Relaxed structures: P-3m1 BaMg2As2(0001) on P-3m1 MgAl2C2(0001)

4 cells of BaMg2As2(0001) on 7 of MgAl2C2(0001), with [1-210] along [5-4-10]; the film is strained by −0.3% and −0.3% in the plane and +0.3% along its normal. The learned potential PET-MAD placed the film on the substrate, for up to three pairs of terminations. DFT then relaxed up to 6 Å on each side of the interface, with the rest of the substrate held and the rest of the film rigid, and the same atoms of each slab alone.

The interface (56 Al, 24 As, 12 Ba, 56 C and 52 Mg atoms), relaxed in r2SCAN+rVV10:
200
Lattice="-1.6831 8.7457 0 -6.7324 -5.8304 0 0 0 60.48" pbc="T T F"
Al -6.733 -1.94 7.888
Al -3.367 -1.94 7.888
Al -5.05 0.975 7.888
Al -1.684 0.975 7.888
Al -6.733 3.891 7.888
Al -3.367 3.891 7.888
Al -1.684 6.806 7.888
C -6.733 -3.885 8.319
C -5.05 -0.969 8.319
C -1.683 -0.969 8.319
C -6.733 1.946 8.319
C -3.367 1.946 8.319
C -5.05 4.861 8.319
C -1.683 4.861 8.319
Mg -6.732 -5.827 9.905
Mg -5.048 -2.911 9.905
Mg -6.732 0.004 9.905
Mg -3.365 0.004 9.905
Mg -5.048 2.919 9.905
Mg -1.682 2.919 9.905
Mg -3.365 5.834 9.905
C -6.732 -1.942 11.461
C -3.366 -1.942 11.461
C -5.049 0.973 11.461
C -1.682 0.973 11.461
C -6.732 3.888 11.461
C -3.365 3.888 11.461
C -1.682 6.803 11.461
Al -6.733 -3.886 11.922
Al -5.05 -0.971 11.922
Al -1.684 -0.971 11.922
Al -6.733 1.945 11.922
Al -3.367 1.945 11.922
Al -5.05 4.86 11.922
Al -1.684 4.86 11.922
Al -6.732 -1.943 13.654
Al -3.366 -1.944 13.654
Al -5.049 0.972 13.654
Al -1.683 0.972 13.654
Al -6.732 3.887 13.654
Al -3.366 3.887 13.654
Al -1.683 6.802 13.654
C -6.732 -3.887 14.118
C -5.049 -0.972 14.118
C -1.683 -0.972 14.118
C -6.732 1.944 14.118
C -3.366 1.944 14.118
C -5.049 4.859 14.118
C -1.683 4.859 14.118
Mg -5.049 -2.915 15.672
Mg -6.732 0 15.672
Mg -3.366 0 15.672
Mg 0 0 15.672
Mg -5.049 2.915 15.672
Mg -1.683 2.915 15.672
Mg -3.366 5.831 15.672
C -6.732 -1.943 17.226
C -3.366 -1.944 17.226
C -5.049 0.972 17.226
C -1.683 0.972 17.226
C -6.732 3.887 17.226
C -3.366 3.887 17.226
C -1.683 6.802 17.226
Al -6.732 -3.887 17.69
Al -5.049 -0.972 17.69
Al -1.683 -0.972 17.69
Al -6.732 1.944 17.69
Al -3.366 1.944 17.69
Al -5.049 4.859 17.69
Al -1.683 4.859 17.69
Al -6.732 -1.943 19.414
Al -3.366 -1.944 19.414
Al -5.049 0.972 19.414
Al -1.683 0.972 19.414
Al -6.732 3.887 19.414
Al -3.366 3.887 19.414
Al -1.683 6.802 19.414
C -6.732 -3.887 19.879
C -5.049 -0.972 19.879
C -1.683 -0.972 19.879
C -6.732 1.944 19.879
C -3.366 1.944 19.879
C -5.049 4.859 19.879
C -1.683 4.859 19.879
Mg -5.049 -2.915 21.432
Mg -6.732 0 21.432
Mg -3.366 0 21.432
Mg 0 0 21.432
Mg -5.049 2.915 21.432
Mg -1.683 2.915 21.432
Mg -3.366 5.831 21.432
C -6.732 -1.943 22.986
C -3.366 -1.944 22.986
C -5.049 0.972 22.986
C -1.683 0.972 22.986
C -6.732 3.887 22.986
C -3.366 3.887 22.986
C -1.683 6.802 22.986
Al -6.732 -3.887 23.45
Al -5.049 -0.972 23.45
Al -1.683 -0.972 23.45
Al -6.732 1.944 23.45
Al -3.366 1.944 23.45
Al -5.049 4.859 23.45
Al -1.683 4.859 23.45
Al -6.724 -1.941 25.168
Al -3.35 -1.948 25.186
Al -5.049 0.972 25.24
Al -1.689 0.978 25.168
Al -6.735 3.878 25.168
Al -3.37 3.903 25.186
Al -1.695 6.791 25.186
C -6.732 -3.887 25.614
C -5.037 -0.995 25.621
C -6.758 1.944 25.621
C -3.352 1.965 25.621
C -1.679 -0.97 25.678
C -5.053 4.861 25.677
C -1.684 4.855 25.677
Mg -5.056 -2.928 27.138
Mg -0.007 0.01 27.141
Mg -1.669 2.916 27.139
Mg -6.782 -0.043 27.22
Mg -3.306 -0.021 27.221
Mg -5.064 2.979 27.221
Mg -3.368 5.831 27.401
C -5.051 0.971 28.449
C -6.726 -1.959 28.667
C -1.676 0.987 28.672
C -6.752 3.885 28.666
Al -6.732 -3.887 29.013
C -3.333 -1.815 29.116
C -3.499 3.853 29.116
C -1.592 6.706 29.118
Al -5.114 -0.875 29.152
Al -3.422 1.841 29.154
Al -6.617 1.947 29.156
Al -1.524 -0.862 29.474
Al -1.671 4.662 29.472
Al -5.229 4.943 29.47
Mg -3.482 -1.217 31.443
Mg -7.74 0.7 31.442
Mg -3.952 3.431 31.443
Mg -6.748 -3.891 31.797
As -5.061 0.974 32.048
As -4.163 -3.582 32.288
As -1.035 -0.453 32.296
As -1.566 4.028 32.291
Ba -5.843 -1.428 34.404
Ba -2.598 1.486 34.404
Ba -6.746 2.84 34.403
Ba -3.381 5.824 34.435
As -6.747 -3.895 36.532
As -3.381 -0.98 36.532
As -7.588 0.478 36.532
As -4.222 3.393 36.532
Mg -4.222 -3.409 37.332
Mg -0.856 -0.494 37.332
Mg -5.064 0.964 37.332
Mg -1.698 3.879 37.332
Mg -6.747 -3.895 39.234
Mg -3.381 -0.98 39.234
Mg -7.588 0.478 39.234
Mg -4.222 3.393 39.234
As -4.222 -3.409 40.035
As -0.856 -0.494 40.035
As -5.064 0.964 40.035
As -1.698 3.879 40.035
Ba -5.905 -1.466 42.158
Ba -2.539 1.45 42.158
Ba -6.747 2.907 42.158
Ba -3.381 5.822 42.158
As -6.747 -3.895 44.281
As -3.381 -0.98 44.281
As -7.588 0.478 44.281
As -4.222 3.393 44.281
Mg -4.222 -3.409 45.081
Mg -0.856 -0.494 45.081
Mg -5.064 0.964 45.081
Mg -1.698 3.879 45.081
Mg -6.747 -3.895 46.983
Mg -3.381 -0.98 46.983
Mg -7.588 0.478 46.983
Mg -4.222 3.393 46.983
As -4.222 -3.409 47.784
As -0.856 -0.494 47.784
As -5.064 0.964 47.784
As -1.698 3.879 47.784
Ba -5.907 -1.462 49.895
Ba -2.541 1.454 49.895
Ba -6.748 2.911 49.895
Ba -3.382 5.827 49.895
As -6.745 -3.897 52.096
As -3.379 -0.982 52.096
As -7.587 0.476 52.096
As -4.221 3.391 52.096
Mg -4.224 -3.411 52.677
Mg -0.858 -0.496 52.677
Mg -5.065 0.961 52.677
Mg -1.699 3.877 52.677

The strained slab of P-3m1 BaMg2As2(0001) alone (24 As, 12 Ba and 24 Mg atoms), relaxed in r2SCAN+rVV10:
60
Lattice="-1.6831 8.7457 0 -6.7324 -5.8304 0 0 0 34.56" pbc="T T F"
Mg -6.761 -3.894 6.76
Mg -3.395 -0.978 6.76
Mg -7.603 0.479 6.761
Mg -4.236 3.395 6.76
As -4.236 -3.411 7.348
As -0.869 -0.494 7.349
As -5.077 0.963 7.349
As -1.711 3.878 7.349
Ba -5.916 -1.466 9.546
Ba -2.549 1.45 9.544
Ba -6.756 2.907 9.544
Ba -3.392 5.822 9.545
As -6.758 -3.895 11.655
As -3.392 -0.98 11.655
As -7.599 0.478 11.655
As -4.233 3.393 11.655
Mg -4.233 -3.409 12.455
Mg -0.867 -0.494 12.455
Mg -5.075 0.964 12.455
Mg -1.708 3.879 12.455
Mg -6.758 -3.895 14.357
Mg -3.392 -0.98 14.357
Mg -7.599 0.478 14.357
Mg -4.233 3.393 14.357
As -4.233 -3.409 15.158
As -0.867 -0.494 15.158
As -5.075 0.964 15.158
As -1.708 3.879 15.158
Ba -5.916 -1.466 17.281
Ba -2.55 1.45 17.281
Ba -6.758 2.907 17.281
Ba -3.392 5.822 17.281
As -6.758 -3.895 19.404
As -3.392 -0.98 19.404
As -7.599 0.478 19.404
As -4.233 3.393 19.404
Mg -4.233 -3.409 20.204
Mg -0.867 -0.494 20.204
Mg -5.075 0.964 20.204
Mg -1.708 3.879 20.204
Mg -6.758 -3.895 22.106
Mg -3.392 -0.98 22.106
Mg -7.599 0.478 22.106
Mg -4.233 3.393 22.106
As -4.233 -3.409 22.907
As -0.867 -0.494 22.907
As -5.075 0.964 22.907
As -1.708 3.879 22.907
Ba -5.918 -1.462 25.018
Ba -2.552 1.454 25.018
Ba -6.759 2.911 25.018
Ba -3.393 5.826 25.018
As -6.756 -3.897 27.219
As -3.39 -0.982 27.219
As -7.598 0.476 27.219
As -4.232 3.391 27.219
Mg -4.235 -3.411 27.8
Mg -0.868 -0.496 27.8
Mg -5.076 0.961 27.8
Mg -1.71 3.877 27.8
